Relaxed crystal structures

CaPtBi (F-43m), relaxed in r2SCAN:
{"group": "F-43m", "cell": {"a": 6.753}, "sites": [["Ca", "4a", 0, 0, 0], ["Bi", "4b", 0.5, 0.5, 0.5], ["Pt", "4c", 0.25, 0.25, 0.25]]}

Ca4BiSb3 (Pm-3m), relaxed in r2SCAN:
{"group": "Pm-3m", "cell": {"a": 6.424}, "sites": [["Bi", "1a", 0, 0, 0], ["Sb", "3c", 0, 0.5, 0.5], ["Ca", "1b", 0.5, 0.5, 0.5], ["Ca", "3d", 0.5, 0, 0]]}

Li6CaSn2Bi (Immm), relaxed in r2SCAN:
{"group": "Immm", "cell": {"a": 4.835, "b": 14.6, "c": 6.665}, "sites": [["Bi", "2a", 0, 0, 0], ["Sn", "4g", 0, 0.3478, 0], ["Ca", "2c", 0.5, 0.5, 0], ["Li", "4j", 0.5, 0, 0.2077], ["Li", "8l", 0, 0.1824, 0.2371]]}

Li6CaBiSb2 (Immm), no spin, relaxed in r2SCAN:
{"group": "Immm", "cell": {"a": 4.772, "b": 14.31, "c": 6.706}, "sites": [["Bi", "2a", 0, 0, 0], ["Sb", "4g", 0, 0.3465, 0], ["Ca", "2c", 0.5, 0.5, 0], ["Li", "4j", 0.5, 0, 0.2115], ["Li", "8l", 0, 0.1834, 0.238]]}

Li3CaPt2SnBi (P-4m2), relaxed in r2SCAN:
{"group": "P-4m2", "cell": {"a": 4.679, "c": 6.704}, "sites": [["Ca", "1a", 0, 0, 0], ["Sn", "1b", 0.5, 0.5, 0], ["Li", "1c", 0.5, 0.5, 0.5], ["Bi", "1d", 0, 0, 0.5], ["Pt", "2g", 0, 0.5, 0.2447], ["Li", "2g", 0, 0.5, 0.7211]]}

Li2CaBi2 (P-3m1), relaxed in r2SCAN:
{"group": "P-3m1", "cell": {"a": 5.009, "c": 6.355}, "sites": [["Ca", "1a", 0, 0, 0], ["Bi", "2d", "1/3", "2/3", 0.2389], ["Li", "2d", "1/3", "2/3", 0.702]]}

Li2CaTe2 (P-3m1), no spin, relaxed in r2SCAN:
{"group": "P-3m1", "cell": {"a": 4.554, "c": 7.443}, "sites": [["Ca", "1a", 0, 0, 0], ["Te", "2d", "1/3", "2/3", 0.2466], ["Li", "2d", "1/3", "2/3", 0.6254]]}

CaY2Bi2HfO4 (Amm2), relaxed in r2SCAN:
{"group": "Amm2", "cell": {"a": 5.43, "b": 5.4, "c": 13.315}, "sites": [["Bi", "2b", 0.5, 0, 0.003], ["Bi", "2a", 0, 0, 0.5014], ["Ca", "2a", 0, 0, 0.1596], ["Hf", "2b", 0.5, 0, 0.6797], ["Y", "2a", 0, 0, 0.8323], ["Y", "2b", 0.5, 0, 0.3326], ["O", "8f", 0.2611, 0.2605, 0.2476]]}

Ca2Y3Bi4Hf3O8 (Amm2), relaxed in PBEsol:
{"group": "Amm2", "cell": {"a": 10.672, "b": 5.386, "c": 12.772}, "sites": [["Bi", "4c", 0.2336, 0, 0.002], ["Bi", "2a", 0, 0, 0.5005], ["Bi", "2b", 0.5, 0, 0.5038], ["Ca", "2a", 0, 0, 0.16], ["Ca", "2b", 0.5, 0, 0.1564], ["Hf", "4c", 0.251, 0, 0.6763], ["Hf", "2a", 0, 0, 0.829], ["Y", "2b", 0.5, 0, 0.8371], ["Y", "4c", 0.25, 0, 0.3403], ["O", "8f", 0.1245, 0.2667, 0.254], ["O", "8f", 0.3677, 0.2589, 0.2481]]}

CaLa2Bi2HfO4 (Amm2), relaxed in r2SCAN:
{"group": "Amm2", "cell": {"a": 5.587, "b": 5.553, "c": 13.706}, "sites": [["Bi", "2b", 0.5, 0, 0.001], ["Bi", "2a", 0, 0, 0.4994], ["Ca", "2a", 0, 0, 0.1523], ["Hf", "2b", 0.5, 0, 0.6709], ["La", "2a", 0, 0, 0.8274], ["La", "2b", 0.5, 0, 0.3289], ["O", "8f", 0.2643, 0.2631, 0.2338]]}

Na2Ca2Bi3 (I213), relaxed in r2SCAN:
{"group": "I2_13", "cell": {"a": 9.65}, "sites": [["Ca", "8a", 0.0623, 0.0623, 0.0623], ["Na", "8a", 0.3392, 0.3392, 0.3392], ["Bi", "12b", 0.3365, 0, 0.25]]}

Na3Ca5Bi6 (R3), relaxed in PBEsol:
{"group": "R3", "cell": {"a": 13.095, "c": 8.8}, "sites": [["Ca", "3a", 0, 0, 0.132], ["Ca", "3a", 0, 0, 0.6839], ["Ca", "9b", 0.8844, 0.2478, 0.6271], ["Na", "9b", -0.0244, 0.5631, 0.3404], ["Bi", "9b", 0.861, 0.0567, 0.3897], ["Bi", "9b", 0.1163, 0.5032, 0.5859]]}

Li6CaPb2Bi (Immm), relaxed in r2SCAN:
{"group": "Immm", "cell": {"a": 4.871, "b": 14.655, "c": 6.735}, "sites": [["Bi", "2a", 0, 0, 0], ["Pb", "4g", 0, 0.3473, 0], ["Ca", "2c", 0.5, 0.5, 0], ["Li", "4j", 0.5, 0, 0.2044], ["Li", "8l", 0, 0.1808, 0.2339]]}

NaCa3Bi3 (R3c), relaxed in PBEsol:
{"group": "R3c", "cell": {"a": 13.527, "c": 8.203}, "sites": [["Na", "6a", 0, 0, 0.14], ["Ca", "18b", 0.8766, 0.2695, 0.6147], ["Bi", "18b", 0.8303, 0.0458, 0.4158]]}

Ca4Pb2Bi (I-42d), relaxed in PBEsol:
{"group": "I-42d", "cell": {"a": 9.507, "c": 9.717}, "sites": [["Bi", "4a", 0, 0, 0], ["Pb", "8d", 0.6088, 0.25, 0.125], ["Ca", "16e", 0.9275, 0.1792, 0.2964]]}

Na2BaCaBi3 (P213), relaxed in PBEsol:
{"group": "P2_13", "cell": {"a": 9.864}, "sites": [["Ca", "4a", 0.0952, 0.0952, 0.0952], ["Ba", "4a", 0.5326, 0.5326, 0.5326], ["Na", "4a", 0.3068, 0.3068, 0.3068], ["Na", "4a", 0.8646, 0.8646, 0.8646], ["Bi", "12b", 0.3437, -0.0532, 0.2826]]}

LiCaAg2SnBi (P-4m2), relaxed in r2SCAN:
{"group": "P-4m2", "cell": {"a": 4.759, "c": 6.676}, "sites": [["Ca", "1a", 0, 0, 0], ["Sn", "1b", 0.5, 0.5, 0], ["Li", "1c", 0.5, 0.5, 0.5], ["Bi", "1d", 0, 0, 0.5], ["Ag", "2g", 0, 0.5, 0.257]]}
